Relaxed structures from a DFT study of an adlayer of acac on Co/Si-terminated CoSi(100)

They can include metastable forms and reference structures, such as a clean host or a free molecule. Learned potentials proposed many of the starting structures, and made any amorphous part.

A slab (C30Co64H42O12Si64), relaxed in rev-vdW-DF2 with the first 64 atoms held:
212
Lattice="12.4992 0 0 0 12.4992 0 0 0 27.5" pbc="T T F"
Co 0 2.219 6
Co 6.25 2.219 6
Co 3.125 5.344 6
Co 9.374 5.344 6
Co 0 8.469 6
Co 6.25 8.469 6
Co 3.125 11.594 6
Co 9.374 11.594 6
Si 0.983 0 6.055
Si 7.232 0 6.055
Si 4.107 3.125 6.055
Si 10.357 3.125 6.055
Si 0.983 6.25 6.055
Si 7.232 6.25 6.055
Si 4.107 9.374 6.055
Si 10.357 9.374 6.055
Si 4.687 0.58 6.874
Si 10.937 0.58 6.874
Co 2.468 1.562 6.929
Co 8.718 1.562 6.929
Si 1.562 3.704 6.874
Si 7.812 3.704 6.874
Co 5.593 4.687 6.929
Co 11.842 4.687 6.929
Si 4.687 6.829 6.874
Si 10.937 6.829 6.874
Co 2.468 7.812 6.929
Co 8.718 7.812 6.929
Si 1.562 9.954 6.874
Si 7.812 9.954 6.874
Co 5.593 10.937 6.929
Co 11.842 10.937 6.929
Co 4.687 2.468 8.21
Co 10.937 2.468 8.21
Co 1.562 5.593 8.21
Co 7.812 5.593 8.21
Co 4.687 8.718 8.21
Co 10.937 8.718 8.21
Co 1.562 11.842 8.21
Co 7.812 11.842 8.21
Si 0.58 1.562 8.264
Si 6.829 1.562 8.264
Si 3.704 4.687 8.264
Si 9.954 4.687 8.264
Si 0.58 7.812 8.264
Si 6.829 7.812 8.264
Si 3.704 10.937 8.264
Si 9.954 10.937 8.264
Co 5.344 0 9.138
Co 11.594 0 9.138
Si 3.125 0.983 9.084
Si 9.374 0.983 9.084
Co 2.219 3.125 9.138
Co 8.469 3.125 9.138
Si 0 4.107 9.084
Si 6.25 4.107 9.084
Co 5.344 6.25 9.138
Co 11.594 6.25 9.138
Si 3.125 7.232 9.084
Si 9.374 7.232 9.084
Co 2.219 9.374 9.138
Co 8.469 9.374 9.138
Si 0 10.357 9.084
Si 6.25 10.357 9.084
Co 0.024 2.227 10.416
Co 6.258 2.218 10.427
Co 3.139 5.342 10.423
Co 9.4 5.352 10.413
Co 0.008 8.468 10.426
Co 6.274 8.476 10.416
Co 3.15 11.601 10.414
Co 9.388 11.592 10.423
Si 4.117 3.13 10.495
Si 10.359 3.108 10.474
Si 0.988 6.237 10.492
Si 7.234 6.244 10.474
Si 4.109 9.357 10.475
Si 10.367 9.38 10.495
Si 0.984 12.494 10.474
Si 7.238 12.486 10.493
Si 10.95 0.516 11.332
Si 4.707 0.58 11.321
Co 8.727 1.503 11.347
Co 2.473 1.572 11.314
Si 1.581 3.691 11.324
Si 7.829 3.657 11.304
Co 11.854 4.674 11.331
Si 4.7 6.765 11.332
Si 10.957 6.831 11.32
Co 2.477 7.752 11.347
Co 8.722 7.822 11.314
Si 1.579 9.907 11.304
Si 7.831 9.941 11.324
Co 5.604 10.923 11.331
Co 5.607 4.647 11.358
Co 11.857 10.897 11.358
Co 10.96 2.418 12.539
Co 4.71 8.667 12.539
Co 4.73 2.5 12.627
Co 1.585 5.56 12.606
Co 7.854 5.571 12.551
Co 10.98 8.75 12.627
Co 1.606 11.821 12.55
Co 7.835 11.809 12.607
Si 9.973 4.646 12.744
Si 3.724 10.896 12.745
Si 0.576 1.529 12.775
Si 6.827 1.536 12.816
Si 0.577 7.787 12.815
Si 6.826 7.778 12.776
Si 3.706 4.65 12.881
Si 9.956 10.9 12.881
Si 3.156 0.916 13.41
Co 8.566 2.972 13.402
Si 9.405 7.166 13.409
Co 2.317 9.221 13.401
Si 0.003 4.008 13.506
Co 5.426 6.119 13.476
Co 11.506 6.182 13.498
Si 6.253 10.256 13.507
Co 5.257 12.43 13.5
Co 11.677 12.369 13.476
Co 2.182 2.995 13.553
Si 6.448 4.021 13.626
Co 8.432 9.245 13.552
Si 0.201 10.272 13.627
Si 9.529 0.859 13.684
Si 3.278 7.107 13.685
H 0.998 6.223 14.808
H 7.254 12.469 14.81
H 2.119 3.813 15.148
H 8.368 10.065 15.146
O 8.912 3.415 15.217
O 12.023 3.658 15.18
O 2.666 9.661 15.216
O 5.775 9.902 15.181
O 5.661 6.23 15.431
O 11.917 12.486 15.43
O 9.446 0.752 15.509
O 11.213 6.242 15.526
O 3.192 6.997 15.51
O 4.97 12.485 15.527
C 6.684 4.104 15.62
C 0.442 10.36 15.622
C 1.687 2.928 15.725
C 7.941 9.179 15.725
H 4.527 2.341 15.812
H 10.779 8.618 15.801
C 7.223 0.229 15.874
C 0.967 6.482 15.871
C 0.331 3.075 16.02
H 6.258 3.176 16.048
C 8.133 4.009 15.985
C 6.584 9.319 16.02
C 1.891 10.256 15.987
H 0.012 9.435 16.054
C 6.028 5.315 16.193
C 12.29 11.574 16.193
C 8.434 0.663 16.347
H 3.994 3.944 16.338
C 2.179 6.909 16.346
H 10.242 10.214 16.343
C 5.908 0.143 16.375
C 12.152 6.399 16.373
C 4.002 2.88 16.616
C 10.258 9.148 16.613
C 2.604 2.343 16.683
C 8.862 8.603 16.684
H 11.526 1.79 17.03
H 5.274 8.036 17.024
C 8.709 4.595 17.227
H 8.604 5.694 17.207
C 2.471 10.83 17.232
H 2.38 11.931 17.214
C 12.155 2.657 17.28
H 9.773 4.347 17.264
C 5.911 8.895 17.279
H 3.532 10.568 17.27
O 2.298 1.472 17.517
O 8.563 7.732 17.522
H 4.513 2.728 17.574
H 11.486 3.466 17.601
H 10.776 8.991 17.567
H 5.25 9.707 17.611
C 5.811 5.487 17.675
C 12.083 11.755 17.675
C 5.547 0.192 17.837
C 8.734 1.06 17.766
H 9.667 1.631 17.813
C 11.792 6.452 17.835
C 2.476 7.302 17.768
H 3.435 7.825 17.828
H 4.797 5.868 17.852
H 11.074 12.147 17.855
H 4.46 0.234 17.963
H 10.705 6.51 17.961
H 0.359 2.384 18.071
H 8.198 4.235 18.134
H 6.524 6.232 18.062
H 6.615 8.611 18.064
H 1.954 10.476 18.136
H 0.306 12.494 18.053
H 7.927 1.672 18.19
H 5.946 4.546 18.221
H 1.694 7.96 18.171
H 12.211 10.815 18.225
H 5.99 1.07 18.33
H 12.185 5.559 18.349
H 12.249 7.321 18.33
H 8.826 0.166 18.406
H 2.508 6.411 18.416
H 5.955 11.807 18.353

A slab (C30Co64H42O12Si64), relaxed in rev-vdW-DF2 with the first 64 atoms held:
212
Lattice="12.4992 0 0 0 12.4992 0 0 0 27.5" pbc="T T F"
Co 0 2.219 6
Co 6.25 2.219 6
Co 3.125 5.344 6
Co 9.374 5.344 6
Co 0 8.469 6
Co 6.25 8.469 6
Co 3.125 11.594 6
Co 9.374 11.594 6
Si 0.983 0 6.055
Si 7.232 0 6.055
Si 4.107 3.125 6.055
Si 10.357 3.125 6.055
Si 0.983 6.25 6.055
Si 7.232 6.25 6.055
Si 4.107 9.374 6.055
Si 10.357 9.374 6.055
Si 4.687 0.58 6.874
Si 10.937 0.58 6.874
Co 2.468 1.562 6.929
Co 8.718 1.562 6.929
Si 1.562 3.704 6.874
Si 7.812 3.704 6.874
Co 5.593 4.687 6.929
Co 11.842 4.687 6.929
Si 4.687 6.829 6.874
Si 10.937 6.829 6.874
Co 2.468 7.812 6.929
Co 8.718 7.812 6.929
Si 1.562 9.954 6.874
Si 7.812 9.954 6.874
Co 5.593 10.937 6.929
Co 11.842 10.937 6.929
Co 4.687 2.468 8.21
Co 10.937 2.468 8.21
Co 1.562 5.593 8.21
Co 7.812 5.593 8.21
Co 4.687 8.718 8.21
Co 10.937 8.718 8.21
Co 1.562 11.842 8.21
Co 7.812 11.842 8.21
Si 0.58 1.562 8.264
Si 6.829 1.562 8.264
Si 3.704 4.687 8.264
Si 9.954 4.687 8.264
Si 0.58 7.812 8.264
Si 6.829 7.812 8.264
Si 3.704 10.937 8.264
Si 9.954 10.937 8.264
Co 5.344 0 9.138
Co 11.594 0 9.138
Si 3.125 0.983 9.084
Si 9.374 0.983 9.084
Co 2.219 3.125 9.138
Co 8.469 3.125 9.138
Si 0 4.107 9.084
Si 6.25 4.107 9.084
Co 5.344 6.25 9.138
Co 11.594 6.25 9.138
Si 3.125 7.232 9.084
Si 9.374 7.232 9.084
Co 2.219 9.374 9.138
Co 8.469 9.374 9.138
Si 0 10.357 9.084
Si 6.25 10.357 9.084
Co 0.022 2.228 10.414
Co 6.26 2.218 10.422
Co 3.143 5.352 10.423
Co 9.397 5.355 10.417
Co 0.011 8.467 10.422
Co 6.272 8.477 10.414
Co 3.147 11.604 10.416
Co 9.392 11.601 10.423
Si 4.106 3.118 10.493
Si 10.363 3.116 10.48
Si 0.991 6.245 10.492
Si 7.234 6.244 10.476
Si 4.113 9.365 10.48
Si 10.355 9.367 10.493
Si 0.984 12.494 10.475
Si 7.24 12.495 10.492
Si 10.956 0.534 11.332
Si 4.699 0.559 11.328
Co 2.463 1.547 11.341
Si 1.581 3.689 11.313
Si 7.837 3.664 11.296
Co 5.599 4.645 11.346
Co 11.852 4.675 11.335
Si 4.707 6.783 11.333
Si 10.948 6.809 11.328
Co 8.712 7.797 11.341
Si 1.587 9.914 11.296
Si 7.83 9.938 11.313
Co 5.602 10.925 11.335
Co 11.848 10.894 11.345
Co 8.739 1.521 11.352
Co 2.489 7.77 11.352
Co 7.847 5.561 12.548
Co 1.597 11.811 12.547
Co 4.693 2.449 12.596
Co 10.981 2.45 12.558
Co 1.603 5.576 12.595
Co 4.732 8.699 12.558
Co 10.942 8.699 12.596
Co 7.852 11.825 12.595
Si 0.583 1.515 12.79
Si 6.832 1.522 12.799
Si 9.973 4.681 12.793
Si 0.582 7.772 12.799
Si 6.832 7.764 12.791
Si 3.722 10.93 12.793
Si 3.711 4.663 12.851
Si 9.96 10.914 12.851
Co 8.534 3.011 13.418
Co 2.283 9.262 13.419
Co 2.194 3.023 13.506
Si 0.042 4.029 13.515
Si 6.359 3.956 13.519
Co 5.426 6.109 13.477
Co 11.58 6.17 13.512
Co 8.444 9.274 13.505
Si 0.107 10.207 13.52
Si 6.291 10.278 13.515
Co 5.329 12.419 13.511
Co 11.676 12.361 13.474
Si 3.161 0.884 13.567
Si 9.412 7.134 13.567
Si 9.585 0.946 13.668
Si 3.336 7.196 13.668
H 1.319 6.104 14.823
H 7.567 12.347 14.824
H 2.387 3.602 14.984
H 8.637 9.857 14.982
O 12.142 3.683 15.222
O 5.893 9.931 15.224
O 8.666 3.49 15.269
O 2.411 9.736 15.271
O 2.892 0.63 15.403
O 9.148 6.885 15.404
O 9.586 1.017 15.5
C 1.741 2.671 15.469
C 6.307 3.741 15.512
O 5.425 5.911 15.471
O 11.515 6.185 15.521
O 3.339 7.269 15.498
C 7.995 8.925 15.469
C 0.052 9.996 15.512
O 11.685 12.174 15.467
O 5.262 12.433 15.52
H 5.949 2.714 15.725
H 12.183 8.974 15.729
C 7.515 0.1 15.89
C 0.455 2.968 15.949
C 1.269 6.353 15.89
C 6.709 9.218 15.95
C 7.721 3.865 15.988
C 1.466 10.109 15.992
C 2.427 1.59 16.11
C 5.478 4.82 16.081
C 8.685 7.847 16.11
C 11.731 11.085 16.08
C 8.622 0.759 16.349
C 2.378 7.008 16.349
C 12.452 6.24 16.369
C 6.199 12.488 16.368
H 11.456 1.71 16.7
H 5.22 7.949 16.702
C 12.245 2.355 17.119
H 3.641 4.535 17.132
C 6.004 8.601 17.12
H 9.896 10.792 17.129
C 8.034 4.505 17.305
H 7.556 5.495 17.345
C 1.781 10.734 17.316
H 9.121 4.615 17.412
C 4.713 4.667 17.367
H 2.867 10.844 17.423
C 10.966 10.942 17.367
H 1.3 11.722 17.369
C 2.789 1.597 17.567
H 3.874 1.792 17.601
C 9.054 7.859 17.565
H 10.138 8.064 17.593
C 8.822 1.276 17.748
H 9.515 2.124 17.742
H 11.752 3.153 17.697
H 3.267 8.375 17.743
H 5.504 9.396 17.697
H 0.376 1.76 17.785
C 12.09 6.137 17.834
C 2.587 7.516 17.751
H 6.639 8.012 17.787
C 5.836 12.386 17.833
H 5.053 3.801 17.95
H 11.118 5.637 17.931
H 4.864 11.886 17.93
H 4.808 5.581 17.971
H 11.313 10.087 17.963
H 11.047 11.865 17.957
H 2.633 0.633 18.067
H 2.291 2.405 18.114
H 7.625 3.917 18.143
H 8.909 6.895 18.068
H 8.553 8.664 18.113
H 1.373 10.135 18.147
H 7.872 1.587 18.2
H 1.639 7.807 18.218
H 5.75 0.884 18.299
H 12.004 7.134 18.3
H 9.243 0.491 18.396
H 0.355 5.578 18.393
H 3.032 6.732 18.385
H 6.6 11.828 18.392

A slab (C40Co64H56O16Si64), relaxed in rev-vdW-DF2 with the first 64 atoms held:
240
Lattice="12.4992 0 0 0 12.4992 0 0 0 27.5" pbc="T T F"
Co 0 2.219 6
Co 6.25 2.219 6
Co 3.125 5.344 6
Co 9.374 5.344 6
Co 0 8.469 6
Co 6.25 8.469 6
Co 3.125 11.594 6
Co 9.374 11.594 6
Si 0.983 0 6.055
Si 7.232 0 6.055
Si 4.107 3.125 6.055
Si 10.357 3.125 6.055
Si 0.983 6.25 6.055
Si 7.232 6.25 6.055
Si 4.107 9.374 6.055
Si 10.357 9.374 6.055
Si 4.687 0.58 6.874
Si 10.937 0.58 6.874
Co 2.468 1.562 6.929
Co 8.718 1.562 6.929
Si 1.562 3.704 6.874
Si 7.812 3.704 6.874
Co 5.593 4.687 6.929
Co 11.842 4.687 6.929
Si 4.687 6.829 6.874
Si 10.937 6.829 6.874
Co 2.468 7.812 6.929
Co 8.718 7.812 6.929
Si 1.562 9.954 6.874
Si 7.812 9.954 6.874
Co 5.593 10.937 6.929
Co 11.842 10.937 6.929
Co 4.687 2.468 8.21
Co 10.937 2.468 8.21
Co 1.562 5.593 8.21
Co 7.812 5.593 8.21
Co 4.687 8.718 8.21
Co 10.937 8.718 8.21
Co 1.562 11.842 8.21
Co 7.812 11.842 8.21
Si 0.58 1.562 8.264
Si 6.829 1.562 8.264
Si 3.704 4.687 8.264
Si 9.954 4.687 8.264
Si 0.58 7.812 8.264
Si 6.829 7.812 8.264
Si 3.704 10.937 8.264
Si 9.954 10.937 8.264
Co 5.344 0 9.138
Co 11.594 0 9.138
Si 3.125 0.983 9.084
Si 9.374 0.983 9.084
Co 2.219 3.125 9.138
Co 8.469 3.125 9.138
Si 0 4.107 9.084
Si 6.25 4.107 9.084
Co 5.344 6.25 9.138
Co 11.594 6.25 9.138
Si 3.125 7.232 9.084
Si 9.374 7.232 9.084
Co 2.219 9.374 9.138
Co 8.469 9.374 9.138
Si 0 10.357 9.084
Si 6.25 10.357 9.084
Co 0.003 2.222 10.411
Co 6.277 2.222 10.421
Co 3.144 5.359 10.421
Co 9.41 5.357 10.428
Co 0.023 8.456 10.41
Co 6.281 8.482 10.42
Co 3.15 11.604 10.42
Co 9.381 11.593 10.423
Si 7.241 0 10.496
Si 4.115 3.139 10.463
Si 10.355 3.114 10.5
Si 0.995 6.233 10.499
Si 7.242 6.247 10.483
Si 4.108 9.37 10.478
Si 10.36 9.369 10.475
Si 0.978 12.492 10.463
Si 10.935 0.53 11.34
Si 4.71 0.581 11.326
Co 2.467 1.547 11.295
Si 1.566 3.675 11.312
Si 7.832 3.684 11.314
Co 5.61 4.669 11.333
Si 4.703 6.791 11.334
Si 11.003 6.802 11.312
Si 1.572 9.929 11.29
Si 7.831 9.933 11.326
Co 11.854 10.896 11.322
Co 5.59 10.954 11.344
Co 8.725 1.532 11.368
Co 11.851 4.666 11.354
Co 2.48 7.773 11.363
Co 8.72 7.801 11.365
Co 4.72 2.497 12.534
Co 4.71 8.701 12.543
Co 10.951 8.715 12.547
Co 1.576 11.852 12.544
Co 10.952 2.429 12.597
Co 1.589 5.538 12.598
Co 7.856 5.587 12.577
Co 7.821 11.813 12.608
Si 0.545 1.489 12.76
Si 6.829 1.528 12.823
Si 3.711 4.68 12.817
Si 0.6 7.774 12.803
Si 6.809 7.783 12.787
Si 9.927 10.904 12.784
Si 3.728 10.971 12.776
Si 10.01 4.613 12.856
Si 3.163 0.929 13.434
Co 8.489 3.045 13.442
Si 9.525 7.014 13.406
Co 2.304 9.335 13.375
Co 2.275 2.993 13.467
Co 5.358 6.126 13.503
Si 6.239 10.305 13.464
Co 11.573 12.315 13.489
Co 5.255 0.029 13.648
Si 0.034 3.947 13.608
Si 6.345 4 13.577
Co 11.641 6.113 13.58
Si 0.138 10.204 13.557
Si 9.486 0.949 13.724
Si 3.238 7.208 13.676
Co 8.394 9.345 13.659
O 9.066 7.865 14.825
O 5.965 10.04 15.085
O 0.223 3.332 15.214
O 2.509 9.872 15.235
O 8.515 3.33 15.348
C 1.63 3.449 15.278
O 2.66 7.181 15.295
O 9.051 0.829 15.369
C 2.429 2.248 15.375
O 5.23 5.904 15.435
O 11.678 6.733 15.439
C 7.337 9.721 15.367
O 11.285 11.88 15.398
C 6.194 3.753 15.536
C 0.167 9.995 15.518
O 5.221 0.651 15.624
O 1.403 0.105 15.682
H 5.662 2.779 15.677
H 12.372 8.942 15.728
H 7.655 11.799 15.678
H 3.423 2.464 15.785
H 1.444 5.494 15.763
H 4.83 8.316 15.82
H 3.09 4.849 15.93
H 7.744 5.601 15.919
C 8.258 7.576 15.914
H 9.107 10.813 15.933
C 1.575 10.131 16.019
H 11.54 1.434 16.067
C 7.566 3.554 16.125
C 2.031 4.629 16.071
C 8.02 10.85 16.072
C 11.736 10.973 16.127
C 1.769 1.164 16.171
C 5.487 4.913 16.157
C 7.375 8.512 16.208
H 10.581 2.866 16.349
H 9.377 5.823 16.542
C 8.373 6.26 16.53
C 9.506 1.087 16.612
H 11.938 4.463 16.61
C 3.017 7.485 16.557
H 5.341 10.782 16.648
C 10.767 1.847 16.718
C 11.426 6.488 16.705
C 4.314 8.166 16.767
H 10.663 8.482 16.802
C 5.1 0.333 16.899
H 1.827 4.428 17.138
H 6.772 8.514 17.117
H 7.797 10.776 17.15
H 1.137 6.841 17.244
H 4.169 9.144 17.233
H 4.627 2.393 17.318
C 11.59 5.243 17.281
H 7.683 0.414 17.399
H 4.959 7.604 17.449
C 1.9 10.501 17.428
C 5.19 11.548 17.397
C 2.11 7.222 17.547
C 11.008 7.705 17.491
H 2.946 10.827 17.49
C 1.528 1.552 17.604
C 7.841 3.612 17.593
C 5.102 5.007 17.609
H 7.977 6.308 17.551
C 11.329 10.965 17.568
C 8.683 0.765 17.657
H 11.13 1.934 17.743
H 0.727 2.314 17.653
H 4.065 5.361 17.692
H 10.236 10.867 17.654
H 8.921 3.596 17.775
H 1.251 11.299 17.786
C 4.933 1.491 17.852
H 2.407 2.042 18.038
H 11.575 11.949 17.992
H 7.377 2.759 18.101
H 7.411 4.502 18.056
H 5.726 5.773 18.098
H 11.853 8.064 18.1
H 1.732 9.633 18.082
H 11.813 10.178 18.15
H 1.234 0.7 18.226
H 5.219 4.068 18.154
H 10.193 7.485 18.19
H 5.87 1.673 18.401
H 4.181 1.271 18.616
C 11.558 4.828 18.665
C 5.357 11.059 18.753
O 5.844 9.915 18.901
O 12.064 3.721 18.962
C 2.177 7.522 18.975
C 8.8 1.029 19.087
H 4.024 8.585 19.446
H 10.889 0.504 19.492
H 9.91 5.952 19.547
H 4.156 6.833 19.545
O 1.105 7.643 19.593
O 7.739 1.143 19.728
H 10.497 2.208 19.747
C 3.474 7.676 19.733
C 10.1 1.183 19.84
C 10.94 5.639 19.785
H 3.93 12.219 19.928
H 11.534 6.544 19.978
C 4.952 11.813 20.002
H 5.642 0.149 20.192
H 10.93 5.021 20.69
H 3.242 7.724 20.804
H 5.004 11.118 20.849
H 9.896 0.995 20.902

A slab (C40Co64H56O16Si64), relaxed in rev-vdW-DF2 with the first 64 atoms held:
240
Lattice="12.4992 0 0 0 12.4992 0 0 0 27.5" pbc="T T F"
Co 0 2.219 6
Co 6.25 2.219 6
Co 3.125 5.344 6
Co 9.374 5.344 6
Co 0 8.469 6
Co 6.25 8.469 6
Co 3.125 11.594 6
Co 9.374 11.594 6
Si 0.983 0 6.055
Si 7.232 0 6.055
Si 4.107 3.125 6.055
Si 10.357 3.125 6.055
Si 0.983 6.25 6.055
Si 7.232 6.25 6.055
Si 4.107 9.374 6.055
Si 10.357 9.374 6.055
Si 4.687 0.58 6.874
Si 10.937 0.58 6.874
Co 2.468 1.562 6.929
Co 8.718 1.562 6.929
Si 1.562 3.704 6.874
Si 7.812 3.704 6.874
Co 5.593 4.687 6.929
Co 11.842 4.687 6.929
Si 4.687 6.829 6.874
Si 10.937 6.829 6.874
Co 2.468 7.812 6.929
Co 8.718 7.812 6.929
Si 1.562 9.954 6.874
Si 7.812 9.954 6.874
Co 5.593 10.937 6.929
Co 11.842 10.937 6.929
Co 4.687 2.468 8.21
Co 10.937 2.468 8.21
Co 1.562 5.593 8.21
Co 7.812 5.593 8.21
Co 4.687 8.718 8.21
Co 10.937 8.718 8.21
Co 1.562 11.842 8.21
Co 7.812 11.842 8.21
Si 0.58 1.562 8.264
Si 6.829 1.562 8.264
Si 3.704 4.687 8.264
Si 9.954 4.687 8.264
Si 0.58 7.812 8.264
Si 6.829 7.812 8.264
Si 3.704 10.937 8.264
Si 9.954 10.937 8.264
Co 5.344 0 9.138
Co 11.594 0 9.138
Si 3.125 0.983 9.084
Si 9.374 0.983 9.084
Co 2.219 3.125 9.138
Co 8.469 3.125 9.138
Si 0 4.107 9.084
Si 6.25 4.107 9.084
Co 5.344 6.25 9.138
Co 11.594 6.25 9.138
Si 3.125 7.232 9.084
Si 9.374 7.232 9.084
Co 2.219 9.374 9.138
Co 8.469 9.374 9.138
Si 0 10.357 9.084
Si 6.25 10.357 9.084
Co 0.01 2.226 10.415
Co 6.276 2.221 10.423
Co 3.144 5.357 10.418
Co 9.408 5.355 10.427
Co 0.018 8.455 10.407
Co 6.283 8.483 10.419
Co 3.151 11.609 10.416
Co 9.385 11.6 10.427
Si 0.978 0.003 10.457
Si 7.242 0.002 10.499
Si 4.113 3.128 10.474
Si 10.357 3.113 10.499
Si 0.995 6.232 10.496
Si 7.242 6.245 10.482
Si 4.11 9.371 10.473
Si 10.357 9.373 10.475
Si 10.943 0.535 11.345
Si 4.704 0.576 11.338
Co 2.471 1.542 11.318
Si 1.572 3.675 11.316
Si 7.834 3.679 11.315
Co 5.609 4.662 11.334
Si 4.705 6.79 11.329
Si 10.999 6.803 11.31
Si 1.566 9.923 11.276
Si 7.838 9.934 11.329
Co 11.841 10.903 11.327
Co 5.595 10.951 11.341
Co 8.731 1.531 11.372
Co 11.849 4.67 11.352
Co 2.482 7.77 11.354
Co 8.718 7.8 11.364
Co 4.711 2.48 12.547
Co 4.712 8.703 12.536
Co 10.947 8.715 12.544
Co 1.562 11.83 12.513
Co 10.964 2.437 12.597
Co 1.591 5.544 12.596
Co 7.852 5.581 12.576
Co 7.832 11.813 12.609
Si 0.573 1.504 12.781
Si 6.832 1.525 12.826
Si 3.714 4.683 12.806
Si 0.595 7.773 12.796
Si 6.809 7.782 12.784
Si 9.943 10.918 12.815
Si 3.722 10.973 12.764
Si 10.005 4.613 12.856
Co 8.488 3.04 13.448
Si 9.519 7.013 13.402
Co 2.295 9.329 13.355
Si 3.124 0.834 13.538
Co 2.299 3 13.481
Co 5.357 6.126 13.498
Si 0.124 10.206 13.542
Si 6.245 10.299 13.463
Co 11.618 12.339 13.494
Co 5.283 0.008 13.619
Si 0.032 3.958 13.59
Si 6.336 3.991 13.57
Co 11.632 6.123 13.577
Si 9.516 0.954 13.735
Si 3.25 7.221 13.665
Co 8.401 9.345 13.658
O 9.056 7.859 14.82
O 5.981 10.046 15.089
O 0.192 3.383 15.217
O 2.493 9.844 15.206
C 1.568 3.606 15.328
O 2.707 7.256 15.292
O 2.377 0.2 15.356
O 9.108 0.822 15.387
C 2.453 2.513 15.4
O 8.483 3.32 15.356
O 5.189 5.881 15.424
O 11.641 6.745 15.446
C 7.36 9.738 15.368
O 11.501 12.037 15.447
C 6.162 3.739 15.525
C 0.146 9.997 15.504
O 5.242 0.682 15.615
H 5.65 2.749 15.653
H 3.472 2.763 15.727
H 1.292 5.671 15.717
H 12.324 8.955 15.725
H 7.644 11.823 15.669
H 4.921 8.269 15.826
H 2.956 5.075 15.93
H 7.726 5.61 15.902
C 8.257 7.582 15.919
H 9.122 10.87 15.88
C 2.053 1.24 15.976
H 11.47 1.692 15.992
C 1.566 10.109 15.99
C 7.527 3.548 16.125
C 1.901 4.836 16.058
C 5.437 4.886 16.144
C 8.039 10.882 16.052
C 11.788 11.029 16.133
C 7.402 8.54 16.226
H 10.453 3.012 16.499
C 8.352 6.26 16.527
C 9.517 1.138 16.631
H 11.909 4.482 16.616
H 9.353 5.816 16.552
C 3.061 7.553 16.553
C 10.729 1.975 16.739
C 11.409 6.505 16.718
H 5.429 10.827 16.656
C 4.388 8.169 16.77
H 10.618 8.481 16.809
C 5.095 0.365 16.888
H 1.691 4.652 17.128
H 6.815 8.559 17.146
H 7.852 10.808 17.137
H 1.132 7.05 17.216
H 4.288 9.167 17.209
H 0.47 0.636 17.283
C 1.372 1.257 17.303
H 4.527 2.41 17.275
C 11.589 5.263 17.297
H 7.713 0.4 17.417
C 1.889 10.525 17.382
C 5.233 11.589 17.398
H 7.942 6.306 17.543
C 2.125 7.36 17.533
H 4.995 7.593 17.475
C 10.984 7.719 17.503
H 2.964 10.72 17.477
C 11.295 10.956 17.545
H 1.084 2.273 17.605
C 7.777 3.614 17.596
C 5.03 4.977 17.59
H 10.257 10.584 17.551
H 1.336 11.427 17.646
C 8.696 0.796 17.672
H 11.171 1.989 17.737
H 3.989 5.322 17.662
C 4.825 1.519 17.827
H 8.853 3.612 17.803
H 7.329 4.5 18.047
H 11.254 11.96 17.98
H 2.052 0.842 18.063
H 7.313 2.754 18.095
H 5.15 4.043 18.141
H 5.64 5.751 18.083
H 11.826 8.105 18.1
H 1.563 9.757 18.096
H 10.179 7.489 18.212
H 11.889 10.282 18.169
H 5.718 1.734 18.435
H 4.029 1.285 18.543
C 11.657 4.864 18.685
C 5.371 11.107 18.757
O 5.862 9.966 18.923
O 12.215 3.776 18.957
C 2.197 7.674 18.955
C 8.796 1.091 19.096
H 10.907 0.649 19.514
H 4.116 6.837 19.533
H 4.099 8.6 19.473
O 1.13 7.911 19.552
O 7.731 1.178 19.735
H 10.454 2.339 19.736
H 10.046 5.97 19.651
C 3.489 7.719 19.732
C 10.09 1.304 19.848
C 11.094 5.68 19.829
H 3.905 12.241 19.911
H 11.678 6.601 19.972
C 4.938 11.867 19.994
H 5.601 0.225 20.175
H 11.153 5.078 20.743
H 3.247 7.762 20.8
H 9.894 1.127 20.913
H 5.004 11.186 20.851
